Relaxed structures: In0.25Ga0.75As/AlAs0.5625Sb0.4375 on InP(001)

Each layer is strained to the substrate's lattice, and an alloy is one quasirandom cell.

A superlattice of the two layers (Al24As39Ga17In7Sb9), relaxed in r2SCAN:
96
Lattice="8.3226 0 0 0 8.3226 0 0 0 34.5379" pbc="T T T"
In 8.274 0.009 0.582
Ga 8.306 4.145 0.632
Ga 4.213 0.089 0.659
Ga 4.176 4.086 0.696
As 2.161 0.021 1.988
As 2.063 4.141 1.97
As 6.253 4.136 2.102
As 6.17 0.028 2.17
In 2.096 6.239 3.517
Ga 6.225 6.231 3.494
In 2.073 2.085 3.563
Ga 6.244 2.094 3.567
As 4.252 2.088 5.029
As 8.227 2.077 5.041
As 4.272 6.237 4.983
As 8.211 6.249 4.961
Ga 4.212 4.182 6.354
Ga 8.267 4.19 6.362
Ga 4.216 8.304 6.369
Ga 8.267 8.297 6.374
As 2.093 4.255 7.647
As 2.082 8.229 7.675
As 6.225 4.166 7.782
As 6.241 8.32 7.808
In 2.101 2.095 9.146
Ga 2.101 6.225 9.132
Ga 6.228 2.096 9.156
Ga 6.231 6.23 9.152
As 8.313 6.159 10.481
As 4.273 2.075 10.642
As 8.217 2.167 10.568
As 4.182 6.246 10.553
Ga 4.218 4.183 11.96
Ga 8.258 4.184 11.959
Ga 4.218 8.299 11.989
In 8.273 8.301 11.999
As 2.079 4.169 13.201
As 2.187 8.315 13.348
As 6.231 4.189 13.447
As 6.144 8.301 13.543
In 2.113 2.136 14.821
In 2.097 6.186 14.847
Ga 6.205 2.103 14.859
Ga 6.217 6.223 14.911
As 8.239 2.106 16.272
As 8.242 6.218 16.335
As 4.242 2.121 16.365
As 4.233 6.2 16.382
Al 0.044 0.027 17.607
Al 4.104 0.001 17.658
Al 8.281 4.134 17.703
Al 4.199 4.158 17.777
As 2.055 0.021 19.038
As 2.055 4.142 19.051
Sb 6.257 0.012 19.171
As 6.268 4.137 19.176
Al 1.999 6.239 20.392
Al 2.066 2.087 20.466
Al 6.352 6.135 20.606
Al 6.248 2.173 20.671
As 0.067 2.095 21.943
As 4.087 2.101 21.937
As 0.087 6.225 21.954
Sb 4.104 6.23 21.992
Al 0.107 0.008 23.312
Al 0.123 4.152 23.336
Al 4.043 0.133 23.429
Al 4.026 4.035 23.455
As 2.034 0.04 24.864
Sb 6.276 0.046 24.854
As 2.033 4.119 24.878
Sb 6.274 4.118 24.865
Al 2.066 6.232 26.187
Al 1.974 2.09 26.308
Al 6.241 6.249 26.398
Al 6.381 2.075 26.522
As 0.087 2.099 27.906
Sb 4.11 2.081 27.881
Sb 0.065 6.231 27.902
Sb 4.085 6.232 27.886
Al 0.135 0.117 29.36
Al 0.046 4.051 29.424
Al 4.012 0.001 29.474
Al 4.13 4.15 29.5
Sb 6.273 0.028 30.842
As 6.264 4.109 30.791
As 2.032 0.036 30.943
As 2.07 4.125 30.883
Al 6.36 6.105 32.226
Al 1.981 6.213 32.235
Al 2.092 2.113 32.348
Al 6.227 2.195 32.351
As 8.311 2.2 33.668
As 8.317 6.119 33.68
Sb 4.186 6.228 33.716
As 4.174 2.109 33.754
